Relaxed structures from a DFT study of IrHF5 adsorbed on Ir(111)

They can include metastable forms and reference structures, such as a clean host or a free molecule. Learned potentials proposed many of the starting structures, and made any amorphous part.

A slab (F5HIr97, net moment 0.8 μB), relaxed in rev-vdW-DF2 with the first 64 atoms held:
103
Lattice="10.9144 0 0 -5.4572 9.4522 0 0 0 27.5" pbc="T T F"
Ir 1.364 0.788 6
Ir 4.093 0.788 6
Ir 6.822 0.788 6
Ir 9.55 0.788 6
Ir 0 3.151 6
Ir 2.729 3.151 6
Ir 5.457 3.151 6
Ir 8.186 3.151 6
Ir -1.364 5.514 6
Ir 1.364 5.514 6
Ir 4.093 5.514 6
Ir 6.822 5.514 6
Ir -2.729 7.877 6
Ir 0 7.877 6
Ir 2.729 7.877 6
Ir 5.457 7.877 6
Ir 0 0 8.228
Ir 2.729 0 8.228
Ir 5.457 0 8.228
Ir 8.186 0 8.228
Ir -1.364 2.363 8.228
Ir 1.364 2.363 8.228
Ir 4.093 2.363 8.228
Ir 6.822 2.363 8.228
Ir -2.729 4.726 8.228
Ir 0 4.726 8.228
Ir 2.729 4.726 8.228
Ir 5.457 4.726 8.228
Ir -4.093 7.089 8.228
Ir -1.364 7.089 8.228
Ir 1.364 7.089 8.228
Ir 4.093 7.089 8.228
Ir 0 1.575 10.456
Ir 2.729 1.575 10.456
Ir 5.457 1.575 10.456
Ir 8.186 1.575 10.456
Ir -1.364 3.938 10.456
Ir 1.364 3.938 10.456
Ir 4.093 3.938 10.456
Ir 6.822 3.938 10.456
Ir -2.729 6.301 10.456
Ir 0 6.301 10.456
Ir 2.729 6.301 10.456
Ir 5.457 6.301 10.456
Ir -4.093 8.665 10.456
Ir -1.364 8.665 10.456
Ir 1.364 8.665 10.456
Ir 4.093 8.665 10.456
Ir 1.364 0.788 12.684
Ir 4.093 0.788 12.684
Ir 6.822 0.788 12.684
Ir 9.55 0.788 12.684
Ir 0 3.151 12.684
Ir 2.729 3.151 12.684
Ir 5.457 3.151 12.684
Ir 8.186 3.151 12.684
Ir -1.364 5.514 12.684
Ir 1.364 5.514 12.684
Ir 4.093 5.514 12.684
Ir 6.822 5.514 12.684
Ir -2.729 7.877 12.684
Ir 0 7.877 12.684
Ir 2.729 7.877 12.684
Ir 5.457 7.877 12.684
Ir 6.841 2.349 14.926
Ir 9.549 2.349 14.913
Ir 1.365 2.353 14.89
Ir 4.104 2.356 14.891
Ir -2.724 4.723 14.895
Ir 0.006 4.722 14.888
Ir 2.737 4.731 14.89
Ir 5.461 4.728 14.897
Ir -4.093 7.089 14.897
Ir -1.36 7.086 14.895
Ir 1.376 7.097 14.913
Ir 4.097 7.103 14.91
Ir -2.729 9.448 14.897
Ir 0.022 9.442 14.925
Ir 2.74 9.445 14.939
Ir 5.447 9.441 14.91
Ir 0.047 1.586 17.069
Ir 2.743 1.573 17.077
Ir 5.442 1.584 17.076
Ir 8.2 1.61 17.109
Ir 1.378 3.93 17.078
Ir 4.102 3.927 17.077
Ir -1.342 3.951 17.072
Ir 6.826 3.951 17.076
Ir -2.715 6.293 17.082
Ir 0 6.276 17.072
Ir 2.742 6.255 17.069
Ir 5.479 6.276 17.078
Ir 1.341 8.635 17.109
Ir -4.06 8.658 17.078
Ir -1.373 8.654 17.076
Ir 4.114 8.652 17.192
H 4.666 8.333 18.769
F 8.403 1.473 19.204
F 1.559 8.524 19.204
Ir 3.436 9.041 19.789
F 10.557 0.256 20.433
F 3.689 7.265 20.43
F 8.037 0.079 21.43

A slab (F5HIr97, net moment 1.2 μB), relaxed in rev-vdW-DF2 with the first 64 atoms held:
103
Lattice="10.9144 0 0 -5.4572 9.4522 0 0 0 27.5" pbc="T T F"
Ir 1.364 0.788 6
Ir 4.093 0.788 6
Ir 6.822 0.788 6
Ir 9.55 0.788 6
Ir 0 3.151 6
Ir 2.729 3.151 6
Ir 5.457 3.151 6
Ir 8.186 3.151 6
Ir -1.364 5.514 6
Ir 1.364 5.514 6
Ir 4.093 5.514 6
Ir 6.822 5.514 6
Ir -2.729 7.877 6
Ir 0 7.877 6
Ir 2.729 7.877 6
Ir 5.457 7.877 6
Ir 0 0 8.228
Ir 2.729 0 8.228
Ir 5.457 0 8.228
Ir 8.186 0 8.228
Ir -1.364 2.363 8.228
Ir 1.364 2.363 8.228
Ir 4.093 2.363 8.228
Ir 6.822 2.363 8.228
Ir -2.729 4.726 8.228
Ir 0 4.726 8.228
Ir 2.729 4.726 8.228
Ir 5.457 4.726 8.228
Ir -4.093 7.089 8.228
Ir -1.364 7.089 8.228
Ir 1.364 7.089 8.228
Ir 4.093 7.089 8.228
Ir 0 1.575 10.456
Ir 2.729 1.575 10.456
Ir 5.457 1.575 10.456
Ir 8.186 1.575 10.456
Ir -1.364 3.938 10.456
Ir 1.364 3.938 10.456
Ir 4.093 3.938 10.456
Ir 6.822 3.938 10.456
Ir -2.729 6.301 10.456
Ir 0 6.301 10.456
Ir 2.729 6.301 10.456
Ir 5.457 6.301 10.456
Ir -4.093 8.665 10.456
Ir -1.364 8.665 10.456
Ir 1.364 8.665 10.456
Ir 4.093 8.665 10.456
Ir 1.364 0.788 12.684
Ir 4.093 0.788 12.684
Ir 6.822 0.788 12.684
Ir 9.55 0.788 12.684
Ir 0 3.151 12.684
Ir 2.729 3.151 12.684
Ir 5.457 3.151 12.684
Ir 8.186 3.151 12.684
Ir -1.364 5.514 12.684
Ir 1.364 5.514 12.684
Ir 4.093 5.514 12.684
Ir 6.822 5.514 12.684
Ir -2.729 7.877 12.684
Ir 0 7.877 12.684
Ir 2.729 7.877 12.684
Ir 5.457 7.877 12.684
Ir -1.36 2.359 14.887
Ir 1.369 2.364 14.885
Ir 4.096 2.36 14.89
Ir 6.826 2.36 14.895
Ir -2.723 4.724 14.895
Ir 0.008 4.738 14.913
Ir 2.73 4.738 14.914
Ir 5.46 4.725 14.897
Ir -4.09 7.086 14.892
Ir -1.346 7.081 14.92
Ir 4.083 7.081 14.92
Ir -2.721 9.447 14.891
Ir 0.016 9.441 14.921
Ir 2.721 9.44 14.919
Ir 5.457 9.446 14.888
Ir 1.369 7.092 14.954
Ir 0.011 1.569 17.075
Ir 2.737 1.568 17.074
Ir 5.458 1.593 17.072
Ir 8.208 1.591 17.071
Ir -1.363 3.917 17.072
Ir 1.376 3.896 17.064
Ir 4.115 3.915 17.073
Ir 6.835 3.932 17.081
Ir -2.736 6.291 17.076
Ir -0.02 6.278 17.121
Ir 2.772 6.275 17.122
Ir 5.488 6.294 17.076
Ir -4.082 8.661 17.076
Ir -1.389 8.674 17.073
Ir 1.374 8.695 17.118
Ir 4.138 8.672 17.07
F 1.382 8.768 19.149
F 2.744 6.149 19.275
F 0.012 6.154 19.275
Ir 1.379 6.98 20.477
H 1.379 5.73 21.398
F -0.001 7.748 21.493
F 2.762 7.743 21.494

A slab (F5HIr97), relaxed in rev-vdW-DF2 with the first 64 atoms held:
103
Lattice="10.9144 0 0 -5.4572 9.4522 0 0 0 27.5" pbc="T T F"
Ir 1.364 0.788 6
Ir 4.093 0.788 6
Ir 6.822 0.788 6
Ir 9.55 0.788 6
Ir 0 3.151 6
Ir 2.729 3.151 6
Ir 5.457 3.151 6
Ir 8.186 3.151 6
Ir -1.364 5.514 6
Ir 1.364 5.514 6
Ir 4.093 5.514 6
Ir 6.822 5.514 6
Ir -2.729 7.877 6
Ir 0 7.877 6
Ir 2.729 7.877 6
Ir 5.457 7.877 6
Ir 0 0 8.228
Ir 2.729 0 8.228
Ir 5.457 0 8.228
Ir 8.186 0 8.228
Ir -1.364 2.363 8.228
Ir 1.364 2.363 8.228
Ir 4.093 2.363 8.228
Ir 6.822 2.363 8.228
Ir -2.729 4.726 8.228
Ir 0 4.726 8.228
Ir 2.729 4.726 8.228
Ir 5.457 4.726 8.228
Ir -4.093 7.089 8.228
Ir -1.364 7.089 8.228
Ir 1.364 7.089 8.228
Ir 4.093 7.089 8.228
Ir 0 1.575 10.456
Ir 2.729 1.575 10.456
Ir 5.457 1.575 10.456
Ir 8.186 1.575 10.456
Ir -1.364 3.938 10.456
Ir 1.364 3.938 10.456
Ir 4.093 3.938 10.456
Ir 6.822 3.938 10.456
Ir -2.729 6.301 10.456
Ir 0 6.301 10.456
Ir 2.729 6.301 10.456
Ir 5.457 6.301 10.456
Ir -4.093 8.665 10.456
Ir -1.364 8.665 10.456
Ir 1.364 8.665 10.456
Ir 4.093 8.665 10.456
Ir 1.364 0.788 12.684
Ir 4.093 0.788 12.684
Ir 6.822 0.788 12.684
Ir 9.55 0.788 12.684
Ir 0 3.151 12.684
Ir 2.729 3.151 12.684
Ir 5.457 3.151 12.684
Ir 8.186 3.151 12.684
Ir -1.364 5.514 12.684
Ir 1.364 5.514 12.684
Ir 4.093 5.514 12.684
Ir 6.822 5.514 12.684
Ir -2.729 7.877 12.684
Ir 0 7.877 12.684
Ir 2.729 7.877 12.684
Ir 5.457 7.877 12.684
Ir -1.361 2.357 14.892
Ir 1.367 2.358 14.889
Ir 4.096 2.361 14.887
Ir 6.826 2.383 14.924
Ir -2.726 4.726 14.914
Ir 0.005 4.725 14.888
Ir 2.734 4.729 14.892
Ir 5.463 4.732 14.931
Ir -1.369 7.088 14.887
Ir 1.366 7.091 14.889
Ir 4.098 7.089 14.898
Ir 6.814 7.068 14.949
Ir -5.444 9.435 14.927
Ir -2.74 9.439 14.916
Ir 0.004 9.448 14.886
Ir 2.733 9.45 14.89
Ir 0.007 1.585 17.078
Ir 2.747 1.581 17.076
Ir 5.456 1.56 17.074
Ir 8.202 1.568 17.075
Ir -1.32 3.914 17.071
Ir 1.375 3.927 17.075
Ir 4.073 3.908 17.069
Ir 6.842 3.885 17.128
Ir -2.678 6.282 17.109
Ir 0.002 6.285 17.059
Ir 2.715 6.254 17.078
Ir -4.075 8.704 17.128
Ir -1.336 8.668 17.066
Ir 1.342 8.674 17.097
Ir 4.103 8.694 17.087
Ir 5.45 6.288 17.171
H 2.699 7.887 18.117
F 6.916 4.275 19.278
F 4.943 6.301 19.311
Ir 6.95 6.294 19.342
F -3.986 8.308 19.281
F -2.022 6.298 19.606
F 6.86 6.271 21.255

A slab (F5HIr97), relaxed in rev-vdW-DF2 with the first 64 atoms held:
103
Lattice="10.9144 0 0 -5.4572 9.4522 0 0 0 27.5" pbc="T T F"
Ir 1.364 0.788 6
Ir 4.093 0.788 6
Ir 6.822 0.788 6
Ir 9.55 0.788 6
Ir 0 3.151 6
Ir 2.729 3.151 6
Ir 5.457 3.151 6
Ir 8.186 3.151 6
Ir -1.364 5.514 6
Ir 1.364 5.514 6
Ir 4.093 5.514 6
Ir 6.822 5.514 6
Ir -2.729 7.877 6
Ir 0 7.877 6
Ir 2.729 7.877 6
Ir 5.457 7.877 6
Ir 0 0 8.228
Ir 2.729 0 8.228
Ir 5.457 0 8.228
Ir 8.186 0 8.228
Ir -1.364 2.363 8.228
Ir 1.364 2.363 8.228
Ir 4.093 2.363 8.228
Ir 6.822 2.363 8.228
Ir -2.729 4.726 8.228
Ir 0 4.726 8.228
Ir 2.729 4.726 8.228
Ir 5.457 4.726 8.228
Ir -4.093 7.089 8.228
Ir -1.364 7.089 8.228
Ir 1.364 7.089 8.228
Ir 4.093 7.089 8.228
Ir 0 1.575 10.456
Ir 2.729 1.575 10.456
Ir 5.457 1.575 10.456
Ir 8.186 1.575 10.456
Ir -1.364 3.938 10.456
Ir 1.364 3.938 10.456
Ir 4.093 3.938 10.456
Ir 6.822 3.938 10.456
Ir -2.729 6.301 10.456
Ir 0 6.301 10.456
Ir 2.729 6.301 10.456
Ir 5.457 6.301 10.456
Ir -4.093 8.665 10.456
Ir -1.364 8.665 10.456
Ir 1.364 8.665 10.456
Ir 4.093 8.665 10.456
Ir 1.364 0.788 12.684
Ir 4.093 0.788 12.684
Ir 6.822 0.788 12.684
Ir 9.55 0.788 12.684
Ir 0 3.151 12.684
Ir 2.729 3.151 12.684
Ir 5.457 3.151 12.684
Ir 8.186 3.151 12.684
Ir -1.364 5.514 12.684
Ir 1.364 5.514 12.684
Ir 4.093 5.514 12.684
Ir 6.822 5.514 12.684
Ir -2.729 7.877 12.684
Ir 0 7.877 12.684
Ir 2.729 7.877 12.684
Ir 5.457 7.877 12.684
Ir -1.363 2.36 14.89
Ir 1.369 2.361 14.894
Ir 4.097 2.365 14.894
Ir 6.822 2.368 14.891
Ir -2.729 4.735 14.912
Ir 0.003 4.724 14.896
Ir 2.738 4.726 14.898
Ir 5.464 4.74 14.91
Ir -1.379 7.078 14.925
Ir 1.37 7.086 14.897
Ir 4.109 7.082 14.908
Ir 6.817 7.081 14.941
Ir -5.447 9.439 14.915
Ir -2.743 9.436 14.925
Ir -0.005 9.444 14.888
Ir 2.735 9.443 14.893
Ir 0.001 1.591 17.073
Ir 2.749 1.586 17.078
Ir 5.467 1.565 17.076
Ir 8.193 1.567 17.076
Ir -1.341 3.911 17.073
Ir 1.375 3.929 17.081
Ir 4.093 3.917 17.075
Ir 6.832 3.891 17.069
Ir -2.682 6.269 17.11
Ir 0.034 6.292 17.076
Ir 2.719 6.294 17.077
Ir -4.093 8.7 17.109
Ir -1.33 8.671 17.074
Ir 1.367 8.664 17.077
Ir 4.064 8.678 17.071
Ir 5.459 6.289 17.193
H 4.897 5.973 18.772
F -2.895 6.152 19.198
F -4.286 8.568 19.199
Ir 6.134 6.674 19.772
F 5.879 4.892 20.408
F 4.469 7.349 20.417
F -3.931 7.162 21.414
